Relaxed point defects in SiBe3Cu2Hg2Te8 (C2)

Each is one defect in a periodic cell, named by the atoms that it adds and removes. Nearby atoms may have rearranged, and its site needn't be the most stable one. Unless it was free, the lattice is the bulk crystal's, which may come from another functional.

One interstitial H atom (Be9Cu6HHg6Si3Te24, charge +1), loosely relaxed in r2SCAN:
49
Lattice="-4.2046 -6.0985 8.3872 4.2046 -6.0985 -8.3872 8.3857 0 8.3975" pbc="T T T"
Be 4.164 -6.017 -4.18
Be 8.27 -6.157 -4.137
Hg 2.291 -3.08 -2.202
Cu 2.037 -9.15 -2.059
Te 4.041 -7.546 -2.107
Te 2.099 -10.765 -0.076
Te 6.302 -4.653 -0.067
Be -0.003 -6.176 0.029
Si 4.162 -6.089 0.016
Be 8.375 -6.146 0.016
Te 2.035 -4.648 0.142
Cu 6.34 -8.858 1.661
Te 4.236 -7.53 2.144
Te -0.2 -7.394 2.128
Te 8.262 -7.349 2.132
Cu 2.117 -3.043 2.136
Te 3.98 -1.309 2.138
Te 0.086 -1.47 2.157
Hg 1.85 -9.183 2.256
Hg 6.079 -3.05 2.272
H 6.338 -10.131 2.824
Te 2.059 -4.737 4.045
Te 10.467 -4.729 4.027
Be -0.022 -6.077 4.223
Be 4.169 -5.984 4.224
Be 8.368 -6.03 4.238
Te 6.264 -11.013 4.326
Te 2.057 -10.844 4.418
Te -2.112 -4.75 4.413
Te 6.268 -4.737 4.42
Hg 2.195 -3.026 6.171
Cu 2.003 -9.15 6.338
Hg 6.409 -8.965 6.3
Te 4.001 -7.541 6.285
Te 0.143 -7.401 6.317
Te 8.591 -7.377 6.306
Cu 6.225 -3.054 6.345
Te 8.267 -1.502 6.313
Te 4.337 -1.338 6.344
Te 6.31 -4.673 8.319
Be -0.084 -6.197 8.421
Si 4.19 -6.119 8.438
Si 8.364 -0.027 8.425
Te 6.236 -10.754 8.494
Te 2.017 -4.706 8.493
Cu 6.337 -9.146 10.485
Te 4.292 -7.588 10.551
Hg 6.086 -3.08 10.653
Be 4.257 -6.112 12.643

One interstitial H atom (Be9Cu6HHg6Si3Te24, charge -1), loosely relaxed in r2SCAN:
49
Lattice="-4.2046 -6.0985 8.3872 4.2046 -6.0985 -8.3872 8.3857 0 8.3975" pbc="T T T"
Be 4.174 -6.055 -4.069
Hg 2.27 -3.05 -2.25
Cu 2.118 -9.093 -2.104
Te 4.028 -7.407 -1.999
Te 2.154 -10.756 -0.128
Te 6.466 -4.648 -0.105
Be 8.43 -6.215 -0.017
Si 0.025 -0.014 0.041
Te 1.882 -4.629 0.075
Si 4.201 -5.646 0.707
H 4.21 -4.676 1.863
Cu 6.365 -9.184 2.069
Te -0.164 -7.418 2.102
Te 8.221 -7.426 2.097
Cu 2.057 -3.044 2.074
Te 4.016 -1.354 2.098
Hg 1.912 -9.197 2.224
Hg 6.242 -2.992 2.196
Te 0.098 -1.412 2.202
Te 4.315 -7.638 2.315
Te 6.292 -10.867 4.003
Te 2.098 -4.748 4.031
Te 10.469 -4.75 4.01
Be 0.012 -6.071 4.197
Be 8.373 -6.079 4.196
Be 4.193 -0.009 4.195
Be 4.192 -6.05 4.274
Te 2.096 -10.861 4.395
Te -2.075 -4.733 4.389
Te 6.298 -4.74 4.364
Hg 2.049 -2.864 6.056
Hg 6.446 -9.168 6.151
Cu 2.041 -9.143 6.3
Te 4.07 -7.554 6.338
Te 0.167 -7.414 6.295
Te 8.547 -7.435 6.274
Cu 6.242 -3.062 6.295
Te 4.362 -1.355 6.271
Te 8.263 -1.448 6.3
Te 6.32 -4.676 8.289
Be 0.003 -6.183 8.408
Be 8.336 -6.209 8.377
Si 4.16 -6.086 8.44
Te 2.04 -4.635 8.43
Te 6.258 -10.783 8.496
Cu 6.354 -9.153 10.475
Te 4.37 -7.502 10.583
Hg 6.136 -3.05 10.621
Be 4.209 -5.99 12.632

One interstitial H atom (Be9Cu6HHg6Si3Te24, charge -3), loosely relaxed in r2SCAN:
49
Lattice="-4.2046 -6.0985 8.3872 4.2046 -6.0985 -8.3872 8.3857 0 8.3975" pbc="T T T"
Be 4.18 -6.01 -4.191
Te 3.989 -7.44 -2.167
Cu 2.068 -9.16 -2.052
Hg 2.203 -3.114 -2.129
Te 2.279 -10.796 -0.076
Te 6.702 -4.597 -0.06
Si 0.032 -12.115 0.034
Be 8.488 -6.219 -0.006
Si 4.238 -5.818 -0.026
Te 1.759 -4.663 0.162
Cu 6.323 -9.143 2.12
Te -0.168 -7.509 2.144
Te 4.339 -7.487 2.067
Te 8.254 -7.474 2.107
Cu 2.098 -3.057 2.138
Te 4.065 -1.438 2.116
Hg 2.043 -9.136 2.249
Te 0.12 -1.41 2.173
Hg 6.436 -2.92 2.264
Te 6.286 -10.876 4.018
Be 4.22 -6.045 4.091
Te 10.457 -4.76 4.053
Te 2.083 -4.748 4.056
Be 0.028 -6.128 4.214
Be 8.387 -6.123 4.209
Be 4.209 -0.054 4.19
Te 6.333 -4.762 4.342
Te 2.121 -10.886 4.384
Te -2.045 -4.762 4.42
Te 4.086 -7.559 6.047
Hg 6.404 -9.224 6.205
Hg 2.064 -2.927 6.194
Cu 2.12 -9.191 6.313
Te 0.179 -7.52 6.308
Te 8.53 -7.487 6.312
Cu 6.369 -3.053 6.29
Te 4.393 -1.401 6.29
Te 8.309 -1.365 6.28
H 4.134 -4.599 6.413
Si 4.154 -5.517 7.604
Te 6.522 -4.65 8.302
Be 0.004 -6.268 8.413
Be 8.333 -6.269 8.429
Te 1.86 -4.647 8.498
Te 6.18 -10.748 8.563
Cu 6.23 -9.125 10.573
Te 4.392 -7.366 10.557
Hg 6.173 -3.097 10.643
Be 4.225 -6.061 12.576

One interstitial H atom (Be9Cu6HHg6Si3Te24, charge -2, atomic moments summing to 0.6 μB), loosely relaxed in r2SCAN:
49
Lattice="-4.2046 -6.0985 8.3872 4.2046 -6.0985 -8.3872 8.3857 0 8.3975" pbc="T T T"
Be 4.191 -6.005 -4.209
Te 4.024 -7.492 -2.16
Hg 2.249 -3.062 -2.215
Cu 2.047 -9.157 -2.066
Te 2.141 -10.783 -0.084
Be 0.084 -6.204 0.03
Be 8.397 -6.185 0.006
Si 4.26 -6.056 -0.025
Si 12.562 -6.088 0.013
Te 6.413 -4.625 -0.042
Te 2.067 -4.682 0.116
Cu 6.333 -9.155 2.123
Te 4.329 -7.533 2.091
Te 8.239 -7.453 2.112
Te -0.143 -7.442 2.133
Cu 2.142 -3.063 2.107
Te 0.128 -1.439 2.134
Te 4.036 -1.375 2.131
Hg 1.972 -9.165 2.257
Hg 6.38 -2.864 2.343
Te 6.304 -10.872 4.028
Te 10.475 -4.755 4.025
Te 2.088 -4.732 4.039
Be 4.197 -6.045 4.123
Be 0.024 -6.086 4.213
Be 8.384 -6.096 4.207
Be 4.211 -0.026 4.212
Te 2.109 -10.88 4.398
Te 6.304 -4.761 4.353
Te -2.056 -4.739 4.396
Te 4.064 -7.608 6.045
Hg 6.432 -9.179 6.186
Hg 2.14 -3.003 6.225
Te 8.313 -1.388 6.233
Cu 2.042 -9.176 6.314
Te 0.17 -7.438 6.315
Te 8.558 -7.442 6.308
Cu 6.364 -3.03 6.282
Te 4.382 -1.371 6.313
H 4.177 -4.664 6.574
Si 4.193 -5.631 7.732
Te 6.632 -4.613 8.282
Be -0.057 -6.203 8.427
Te 6.203 -10.745 8.541
Te 1.82 -4.632 8.51
Cu 6.294 -9.103 10.533
Te 4.398 -7.415 10.532
Hg 6.142 -3.11 10.59
Be 4.235 -6.058 12.536

One interstitial H atom (Be9Cu6HHg6Si3Te24, atomic moments summing to 0.6 μB), loosely relaxed in r2SCAN:
49
Lattice="-4.2046 -6.0985 8.3872 4.2046 -6.0985 -8.3872 8.3857 0 8.3975" pbc="T T T"
Be 4.165 -6.034 -4.176
Be 8.287 -6.169 -4.149
Hg 2.283 -3.088 -2.214
Cu 2.043 -9.151 -2.056
Te 4.037 -7.533 -2.102
Te 2.083 -10.768 -0.074
Te 6.338 -4.639 -0.068
Be 0.03 -6.16 0.029
Si 4.183 -6.075 0.016
Be 8.372 -6.145 0.018
Si 12.547 -6.115 0.049
Te 2.049 -4.644 0.138
Cu 6.269 -8.847 1.689
Te -0.19 -7.404 2.125
Te 8.25 -7.387 2.125
Cu 2.118 -3.038 2.134
Te 3.993 -1.324 2.127
Te 4.204 -7.494 2.171
Te 0.087 -1.461 2.166
Hg 1.859 -9.195 2.265
Hg 6.145 -3.018 2.271
H 6.372 -10.158 2.814
Te 10.469 -4.758 4.031
Te 2.05 -4.721 4.048
Be -0.019 -6.08 4.222
Be 8.36 -6.053 4.233
Be 4.16 -5.981 4.21
Te 6.284 -11.016 4.335
Te 2.057 -10.871 4.414
Te -2.096 -4.736 4.411
Te 6.266 -4.74 4.406
Te 3.973 -7.539 6.169
Hg 2.18 -3.043 6.206
Cu 2.006 -9.157 6.315
Hg 6.356 -8.929 6.297
Te 0.136 -7.409 6.318
Te 8.589 -7.395 6.311
Cu 6.231 -3.048 6.332
Te 8.274 -1.49 6.317
Te 4.331 -1.348 6.342
Te 6.419 -4.669 8.293
Be -0.11 -6.174 8.419
Si 4.184 -6.111 8.439
Te 6.204 -10.74 8.495
Te 1.893 -4.672 8.505
Cu 6.34 -9.155 10.508
Hg 6.1 -3.116 10.6
Te 4.323 -7.582 10.663
Be 4.277 -6.121 12.679
